Relaxed structures: amorphous B35Ti35Zr30

A learned potential made each cell by melting and quenching, and DFT then relaxed it at 0 K.

A cell of the glass, with its volume free (B34Ti34Zr29), relaxed in r2SCAN:
97
Lattice="11.3115 0 0 0 11.3115 0 0 0 11.3115" pbc="T T T"
Ti 4.656 2.91 0.021
B 6.923 3.572 0.26
Ti 8.078 5.676 0.279
Ti 10.445 1.728 0.422
Ti 9.409 8.36 0.417
Zr 1.589 4.061 0.503
Ti 7.205 1.349 0.649
B 10.379 3.996 0.65
B 1.676 6.495 0.566
Ti 10.956 10.519 0.576
Zr 3.756 8.135 0.828
Zr 4.585 0.01 0.864
B 6.073 4.72 1.119
B 3.231 2.016 1.548
Ti 3.995 5.342 1.527
B 9.154 0.18 1.586
Ti 1.458 0.492 2.103
Ti 10.926 5.667 2.121
Zr 0.782 8.374 2.149
Ti 7.561 9.972 2.097
Zr 8.384 3.994 2.178
B 2.939 10.021 2.332
Zr 6.317 6.823 2.444
B 10.531 0.792 2.469
Ti 0.004 2.954 2.598
Zr 5.567 2.838 2.722
Ti 8.889 7.231 2.854
B 6.061 0.319 2.961
Ti 2.172 6.224 3.005
B 3.005 8.518 3.147
Ti 2.647 3.524 3.256
B 4.17 7.277 3.325
Ti 3.638 0.802 3.519
Ti 4.987 9.575 3.496
Zr 8.414 1.317 3.698
Zr 10.138 10.064 3.667
B 0.702 4.783 3.905
B 6.896 10.669 4.17
Ti 4.552 5.12 4.403
Ti 2.069 10.231 4.523
B 7.151 3.366 4.587
Zr 9.826 3.989 4.609
Ti 0.331 1.229 4.725
B 0.944 3.407 4.838
Zr 10.725 6.857 5.064
B 0.464 8.915 5.113
Ti 2.612 7.73 5.266
Zr 8.038 8.651 5.318
Ti 7.429 5.642 5.441
Ti 5.347 7.538 5.407
Zr 5.678 1.103 5.483
B 6.024 9.957 5.474
B 5.891 3.655 5.733
B 3.206 0.543 5.823
B 9.752 1.839 5.758
Ti 1.973 5.259 5.781
B 0.17 10.483 5.756
B 10.302 9.23 6.028
Zr 3.114 2.853 6.084
B 9.384 5.148 6.594
Ti 4.093 9.869 6.595
Zr 7.986 2.915 6.908
Ti 11.095 3.248 6.865
B 8.919 6.746 6.894
Ti 5.107 5.274 7.16
Zr 9.846 0.046 7.348
B 5.391 2.895 7.271
Zr 0.961 8.924 7.487
Zr 1.459 0.419 7.575
Zr 6.843 10.582 7.709
B 6.254 1.552 7.963
Zr 0.145 5.941 8.01
Zr 6.727 7.611 8.019
Ti 9.527 8.353 8.431
Zr 4.051 1.047 8.535
B 3.016 9.959 8.491
Zr 3.296 7.383 8.568
Ti 8.519 5.419 8.664
B 7.678 1.323 8.913
Zr 3.335 4.204 9.082
Zr 0.594 3.015 9.274
Ti 6.335 3.34 9.336
B 10.973 10.111 9.415
Ti 4.923 9.782 9.593
B 6.171 0.757 9.66
B 11.231 0.467 9.798
B 8.233 7.194 10.04
Zr 8.984 3.083 10.077
B 1.52 5.842 10.082
Ti 0.729 8.038 10.313
Zr 8.581 10.848 10.298
Zr 5.525 6 10.381
Zr 2.067 10.21 10.612
Ti 10.524 5.954 10.708
B 3.042 6.091 10.79
Ti 1.97 1.466 10.878
Ti 6.742 8.527 11.168

A cell of the glass, with its volume free (B36Ti36Zr31), relaxed in r2SCAN:
103
Lattice="11.5448 0 0 0 11.5448 0 0 0 11.5448" pbc="T T T"
Zr 1.424 2.033 0.041
B 10.416 7.377 0.116
Zr 3.568 11.217 0.165
B 2.044 4.486 0.259
Zr 2.652 8.501 0.511
B 8.407 2.86 0.709
Zr 6.413 10.315 0.668
Ti 0.946 6.374 0.849
Zr 6.643 4.594 0.854
Zr 9.768 5.147 0.885
B 0.501 4.103 1.006
Ti 3.998 5.895 1.077
Zr 0.608 10.73 1.109
Ti 9.292 0.839 1.444
Zr 6.272 1.542 1.604
B 6.23 6.927 1.779
B 4.677 3.469 2.154
Ti 10.661 8.156 2.181
B 2.709 10.396 2.341
B 4.445 10.84 2.337
Ti 7.817 8.778 2.41
B 7.722 11.201 2.445
Ti 2.352 4.2 2.474
B 2.62 6.632 2.622
Zr 0.101 2.176 2.718
Zr 3.273 1.358 2.82
Zr 4.561 8.456 2.874
Ti 8.572 3.357 3.027
Ti 7.979 6.131 3.026
B 7.95 1.078 3.395
Zr 11.016 5.474 3.385
Ti 1.696 8.559 3.418
Zr 4.963 5.453 3.608
Zr 9.71 10.68 3.732
B 9.625 1.549 3.82
B 3.547 10.586 3.838
Zr 6.044 10.933 4.122
Zr 6.021 2.733 4.394
B 11.486 7.633 4.49
Zr 1.121 11.059 4.47
B 1.74 1.77 4.629
Ti 6.581 7.587 4.808
Ti 9.405 8.034 4.838
B 7.1 5.158 4.892
Zr 1.779 6.232 4.919
Ti 11.18 3.101 5.134
B 10.532 0.912 5.241
B 8.574 5.964 5.199
Ti 8.256 1.232 5.633
Zr 2.698 3.591 5.599
Ti 3.444 0.601 5.79
Ti 3.391 9.433 5.751
Ti 7.965 9.678 6.026
Ti 4.055 7.197 6.13
Ti 10.667 6.135 6.29
B 4.841 2.565 6.415
Ti 8.601 4.017 6.377
Zr 0.539 8.792 6.612
Zr 5.371 4.903 6.672
B 10.248 1.778 6.795
Ti 1.05 1.366 6.928
B 6.554 2.76 6.87
Ti 9.96 10.982 6.887
Ti 5.764 0.61 7.016
Ti 5.849 9.242 7.123
B 9.662 8.544 7.317
B 3.572 2.214 7.425
B 2.322 10.611 7.429
Zr 7.845 6.749 7.529
B 4.083 10.647 7.611
B 7.638 11.202 7.654
Ti 11.278 3.635 7.76
Ti 1.611 6.446 8.048
B 5.34 7.086 7.996
Ti 8.263 1.856 8.091
B 7.02 3.994 8.062
B 9.854 5.235 8.127
B 3.87 6.155 8.242
B 10.49 9.527 8.548
Ti 2.721 3.869 8.665
Zr 3.521 8.612 8.853
Ti 8.21 9.435 8.885
Ti 5.481 2.587 8.969
Zr 3.004 0.706 9.108
B 6.281 8.005 9.116
Zr 10.845 0.678 9.23
B 0.92 2.468 9.281
Zr 10.549 7.26 9.283
Ti 5.699 10.715 9.363
Ti 5.705 5.548 9.637
Ti 0.905 9.777 9.579
Zr 8.55 4.26 9.822
Ti 0.381 4.648 10.183
B 1.343 7.55 10.214
Ti 2.974 5.963 10.329
Zr 7.757 1.109 10.527
B 5.321 0.888 10.751
Zr 7.954 7.309 11.111
Ti 10.409 2.549 11.236
Zr 9.753 9.813 11.189
Ti 5.308 7.819 11.323
B 0.217 8.393 11.33
Zr 4.081 3.05 11.428

A cell of the glass, with its volume free (B34Ti34Zr29), relaxed in r2SCAN:
97
Lattice="11.3134 0 0 0 11.3134 0 0 0 11.3134" pbc="T T T"
Zr 10.058 10.529 0.024
Ti 8.197 1.827 0.498
Ti 3.128 2.208 0.52
B 1.615 3.968 0.53
Ti 6.642 4.319 0.535
Ti 5.781 8.235 0.461
B 8.475 8.589 0.477
B 8.837 5.288 0.706
Ti 1.84 6.261 1.31
B 3.46 8.042 1.345
Zr 1.329 0.176 1.42
Zr 5.629 0.931 1.386
Ti 10.922 4.853 1.59
Zr 0.961 8.831 1.557
B 2.853 4.344 1.737
B 9.761 8.612 1.746
Ti 4.673 6.1 1.977
B 10.683 7.096 2.206
B 6.737 2.9 2.313
Zr 8.032 6.812 2.268
B 3.31 1.09 2.486
Ti 8.696 3.837 2.48
Zr 7.901 10.246 2.468
B 10.373 10.139 2.574
Ti 1.494 2.759 2.733
Zr 4.187 10.004 2.666
Zr 10.139 1.281 2.752
B 7.637 1.514 2.787
B 6.48 4.607 2.915
Zr 4.416 3.179 3.077
B 0.721 7.065 3.262
B 10.765 3.496 3.514
Ti 2.95 7.804 3.552
Ti 2.287 5.375 3.939
Ti 10.086 8.365 4.062
B 9.675 10.534 4.16
Zr 0.822 10.294 4.458
Zr 5.97 0.242 4.643
Ti 2.983 0.863 4.69
B 9.501 3.373 4.685
Zr 10.648 5.563 4.672
Zr 6.109 8.382 4.729
Zr 6.983 3.094 4.784
Ti 5.052 5.421 4.767
Ti 7.729 5.64 4.919
B 0.998 7.455 4.917
B 8.202 9.911 4.983
B 4.093 10.029 4.972
Zr 8.825 1.047 5.542
Zr 0.213 2.235 5.468
B 4.824 2.241 5.528
Zr 2.765 3.498 5.875
Ti 8.718 7.832 6.287
Zr 2.706 8.655 6.349
B 5.008 9.754 6.362
B 5.043 3.722 6.543
Ti 9.927 10.125 6.546
B 6.446 4.673 6.697
Ti 1.272 5.734 6.802
Ti 0.013 8.029 6.968
Zr 8.839 3.948 7.161
Zr 4.221 0.514 7.286
B 2.133 1.755 7.341
Ti 7.089 10.102 7.255
Ti 0.967 11.248 7.388
Ti 6.561 2.263 7.482
Zr 4.128 5.986 7.479
Ti 6.924 6.875 7.47
B 2.168 7.34 8.238
Ti 9.949 6.215 8.349
Ti 0.46 2.754 8.432
Ti 3.422 3.342 8.539
B 6.175 0.343 8.691
Zr 4.587 9.139 8.704
Zr 8.895 0.946 8.854
B 10.566 10.491 8.859
Ti 9.113 8.76 9.031
Ti 6.138 4.687 9.071
B 6.814 8.411 9.16
B 0.126 0.44 9.548
Ti 2.379 0.956 9.536
B 5.722 7.064 9.462
B 7.53 2.974 9.587
Zr 1.033 9.056 9.63
B 4.855 0.053 9.758
Zr 1.107 5.45 9.771
Ti 5.546 2.093 10.076
B 1.886 3.214 10.222
Zr 9.525 4.08 10.216
Ti 7.773 6.691 10.411
Zr 3.413 7.151 10.394
Zr 7.009 10.391 10.562
B 5.591 6.071 10.912
Ti 3.845 4.538 11.005
Ti 10.275 7.155 11.24
Ti 0.168 2.188 11.268
Zr 3.538 10.194 11.275

A cell of the glass, with its volume free (B36Ti36Zr31), relaxed in r2SCAN:
103
Lattice="11.5132 0 0 0 11.5132 0 0 0 11.5132" pbc="T T T"
Ti 0.257 4.936 0.131
Ti 6.156 5.135 0.061
B 3.789 8.788 0.116
B 5.481 8.858 0.148
Ti 1.909 2.468 0.214
Zr 4.048 11.289 0.179
Ti 2.929 4.946 0.264
Zr 7.253 10.61 0.35
B 10.794 0.359 0.549
B 9.144 0.765 0.455
B 5.877 1.386 0.792
Ti 8.98 4.969 1.191
B 0.108 8.314 1.346
Ti 4.249 7.071 1.417
Zr 10.469 2.435 1.633
Zr 7.215 7.482 1.647
Zr 1.37 0.443 1.781
Zr 2.209 9.418 1.925
Zr 10.082 10.103 1.861
B 1.402 4.227 1.984
B 5.419 0.354 2.067
Ti 1.425 6.541 2.122
Ti 3.921 2.157 2.176
B 11.266 4.71 2.401
Zr 6.527 3.652 2.643
Ti 5.377 9.621 2.588
B 3.821 11.392 2.603
Zr 10.046 6.878 2.836
B 7.723 9.666 2.84
Zr 7.722 0.709 2.89
B 0.283 8.534 3.161
B 7.852 5.715 3.443
B 5.175 7.522 3.427
Zr 3.725 5.13 3.494
B 6.103 6.013 3.46
B 2.925 0.732 3.876
Zr 1.237 2.599 3.856
Ti 9.557 3.943 3.858
B 3.343 10.453 4.083
Ti 2.782 7.755 4.187
Ti 5.188 0.369 4.425
Ti 0.695 5.324 4.414
B 6.977 10.245 4.36
Ti 7.259 7.854 4.456
Ti 10.126 1.446 4.635
Zr 0.817 10.766 4.611
B 8.054 2.487 4.734
Zr 9.395 9.881 4.705
B 6.406 2.287 4.806
B 5.275 6.729 4.925
Zr 4.057 2.786 5.214
Ti 11.243 7.706 5.448
B 11.054 3.547 5.569
Zr 6.54 4.64 5.594
Ti 9.168 5.737 5.565
Zr 4.964 9.245 5.643
Ti 7.438 0.604 5.949
B 8.829 7.857 6.08
Ti 3.05 0.377 6.184
B 1.614 6.628 6.181
B 11.315 9.597 6.504
Ti 2.202 4.359 6.565
Ti 3.871 6.479 6.573
Zr 2.129 8.978 6.618
Ti 0.644 2.119 6.924
Ti 7.622 9.637 6.879
B 9.804 8.911 6.99
B 5.24 11.277 7.018
Zr 9.088 3.027 7.106
Zr 10.023 11.403 7.214
Zr 11.378 5.142 7.395
Zr 6.448 7.258 7.354
B 2.994 2.438 7.508
B 3.955 10.277 7.656
Zr 5.877 2.024 7.843
B 4.186 8.46 7.929
Ti 4.257 4.274 8.233
Zr 9.158 6.676 8.308
Ti 1.029 11.292 8.31
Ti 2.131 6.435 8.596
Zr 0.021 8.467 8.677
Ti 7 4.714 8.847
Ti 3.612 0.873 8.995
Zr 5.761 10.04 9.224
Zr 8.221 0.646 9.307
Ti 1.628 3.606 9.262
B 10.54 10.863 9.447
Ti 8.942 9.351 9.503
Zr 2.706 9.525 9.607
B 11.505 6.093 9.684
Ti 9.984 4.218 9.948
Zr 4.542 6.946 9.999
Ti 11.207 1.421 10.153
Ti 7.19 7.436 10.28
B 1.875 0.43 10.474
B 5.979 0.828 10.485
B 8.244 5.44 10.597
Zr 4.681 2.915 10.77
B 9.748 10.999 10.976
Ti 0.342 10.118 11.105
Ti 1.653 7.412 11.16
Zr 7.75 2.658 11.327
Ti 10.09 7.201 11.267

A cell of the glass, with its volume free (B34Ti34Zr29), relaxed in r2SCAN:
97
Lattice="11.3089 0 0 0 11.3089 0 0 0 11.3089" pbc="T T T"
B 7.571 1.666 0.141
Zr 3.839 8.277 0.15
B 6.02 0.805 0.519
Ti 0.427 1.598 0.627
Ti 8.404 7.67 0.749
Ti 0.265 6.618 0.868
Ti 4.61 4.211 0.972
B 6.027 7.631 0.968
Ti 9.326 10.805 1.152
B 4.838 6.382 1.268
Ti 1.802 10.675 1.33
B 7.435 0.524 1.409
Ti 10.802 9.006 1.377
B 1.668 8.351 1.545
Zr 3.837 1.491 1.604
Zr 10.139 4.626 1.665
Ti 9.232 2.062 1.937
Ti 1.933 3.894 1.892
Zr 5.816 10.08 1.877
Ti 6.593 2.585 2.115
Ti 2.837 6.47 2.349
Zr 6.99 5.891 2.397
B 4.95 7.753 2.352
B 1.54 1.543 2.579
B 9.96 7.149 2.57
B 0.168 2.581 2.768
Ti 3.129 8.973 3.141
B 8.456 3.973 3.167
Zr 10.984 0.259 3.583
Zr 7.733 0.109 3.841
B 5.32 1.066 3.777
Ti 4.45 3.235 3.778
Ti 8.698 8.616 3.836
B 7.996 2.56 3.926
Zr 0.67 5.545 3.883
Ti 0.246 8.583 4.042
B 2.876 4.808 4.095
Ti 4.821 6.057 4.056
Zr 3.115 0.277 4.18
B 6.454 2.136 4.433
Ti 5.727 8.603 4.505
B 5.353 10.803 4.453
Ti 1.739 2.735 4.661
Zr 9.401 6.035 4.658
B 6.976 6.763 4.726
Zr 10.194 3.067 4.819
Zr 6.915 4.343 5.308
Zr 2.721 7.276 5.526
B 0.157 7.071 5.723
B 10.081 8.149 5.846
Ti 1.198 11.215 5.973
Ti 8.165 1.749 6.113
Ti 9.69 10.301 6.251
Zr 5.039 1.78 6.411
Ti 3.626 4.504 6.355
Ti 5.472 6.745 6.625
Ti 7.938 7.675 6.555
Zr 6.774 10.536 6.71
Zr 0.736 5.01 6.882
B 10.118 6.774 6.95
Zr 3.735 10.243 7.08
Zr 0.833 8.78 7.4
Zr 10.658 1.525 7.465
Ti 2.119 2.24 7.46
B 9.756 8.394 7.675
Zr 9.094 4.593 7.84
B 8.395 9.456 8.097
Ti 6.067 4.519 8.189
B 8.728 11.226 8.213
B 4.026 3.119 8.335
Ti 7.438 1.871 8.39
B 5.431 0.343 8.474
Zr 3.162 6.736 8.549
B 3.893 1.232 8.622
B 2.631 4.277 8.579
Ti 5.538 8.658 8.716
Ti 11.088 6.818 9.002
B 2.989 9.162 9.133
Zr 1.412 11.231 9.19
B 0.594 2.055 9.422
Ti 8.161 7.466 9.36
B 4.154 4.485 9.501
Ti 10.089 9.677 9.589
Zr 0.113 4.242 9.982
Zr 5.617 2.395 10.134
Zr 9.711 1.352 10.186
Zr 7.255 10.691 10.164
Zr 2.716 2.596 10.409
Ti 5.709 6.206 10.417
Zr 4.19 10.937 10.44
Ti 1.201 8.647 10.509
B 9.678 6.051 10.671
B 10.164 7.725 10.734
Zr 8.014 4.245 10.914
B 6.38 8.475 10.871
Ti 2.669 5.547 10.981
B 0.023 10.733 11.152

A cell of the glass, with its volume free (B36Ti36Zr31), relaxed in r2SCAN:
103
Lattice="11.5476 0 0 0 11.5476 0 0 0 11.5476" pbc="T T T"
Ti 8.529 4.313 0.025
Ti 1.917 9.334 0.097
B 5.956 7.865 0.759
Zr 2.503 0.489 0.9
Zr 2.488 3.55 1.049
B 6.89 11.349 1.088
Ti 7.827 1.916 1.192
Ti 4.06 6.356 1.228
Zr 8.183 9.057 1.293
Zr 10.542 2.897 1.419
B 6.808 3.879 1.607
Zr 5.015 9.882 1.62
Zr 0.503 5.877 1.688
Ti 11.251 8.583 1.652
B 9.622 5.341 2.045
Zr 7.341 6.309 2.016
B 9.71 7.073 2.006
B 1.172 10.266 2.015
Zr 10.61 11.405 2.08
Zr 5.086 1.706 2.18
Ti 2.499 8.57 2.666
Ti 5.257 4.427 3.042
B 10.617 4.574 3.212
B 9.477 1.694 3.365
Zr 0.529 2.773 3.533
B 6.961 9.116 3.53
Zr 8.248 3.824 3.56
B 0.407 9.749 3.558
Zr 7.63 11.432 3.576
Zr 2.765 5.373 3.73
Ti 1.589 0.147 3.754
Zr 5.197 7.385 3.791
Ti 9.49 9.177 3.97
Ti 9.773 6.373 4.163
Ti 0.776 7.405 4.238
B 7.693 7.732 4.192
Zr 4.389 10.694 4.225
B 0.243 5.106 4.331
Zr 3.392 2.218 4.637
B 1.865 9.725 4.625
Ti 6.131 1.881 4.932
B 8.642 1.889 4.894
Ti 10.492 0.374 4.98
Ti 7.136 6.063 5.562
B 0.84 1.67 5.668
Ti 4.748 4.791 5.76
B 6.113 11.315 5.804
Ti 10.36 3.284 5.938
B 9.1 5.187 5.922
Zr 3.305 8.314 5.873
Ti 6.68 9.12 5.851
B 9.175 10.125 6.042
B 4.625 0.579 6.142
Zr 0.067 9.136 6.093
Zr 1.8 4.013 6.221
Ti 7.512 3.391 6.539
Ti 11.465 6.058 6.505
B 4.793 10.398 6.535
Ti 8.146 0.524 6.551
B 5.34 7.036 6.581
Zr 2.393 11.377 6.579
Ti 9.089 7.705 6.663
Ti 4.661 2.519 7.305
B 6.844 7.406 7.503
Ti 2.898 6.415 7.866
Zr 10.726 11.248 7.929
B 11.195 4.226 7.971
Ti 0.907 2.244 8.106
Ti 5.823 0.138 8.186
Ti 5.785 5.353 8.212
Zr 8.874 5.256 8.337
B 10.471 8.747 8.288
Ti 8.164 9.62 8.333
B 1.154 4.957 8.408
Zr 4.842 8.726 8.395
B 8.26 0.318 8.669
Ti 9.804 2.266 8.697
Zr 1.547 9.079 8.844
Ti 11.294 6.742 9.062
Zr 3.156 3.904 9.263
B 9.306 7.852 9.252
Ti 3.057 0.479 9.505
B 4.803 2.069 9.543
Zr 7.229 2.433 9.474
B 4.312 6.108 9.806
B 7.195 4.77 9.89
Zr 6.948 7.081 10.216
Zr 0.035 3.982 10.399
Ti 10.658 9.408 10.438
Zr 0.09 0.791 10.541
B 1.958 2.214 10.501
B 8.512 8.851 10.467
Ti 2.1 6.327 10.564
Ti 6.351 9.901 10.608
B 3.662 2.199 10.868
B 3.949 10.39 10.919
Zr 8.785 11.488 10.922
B 9.502 2.34 10.965
Ti 4.236 8.108 10.971
B 0.346 7.719 11.107
Ti 5.362 0.736 11.246
Zr 5.401 4.074 11.271
Ti 9.77 6.846 11.352
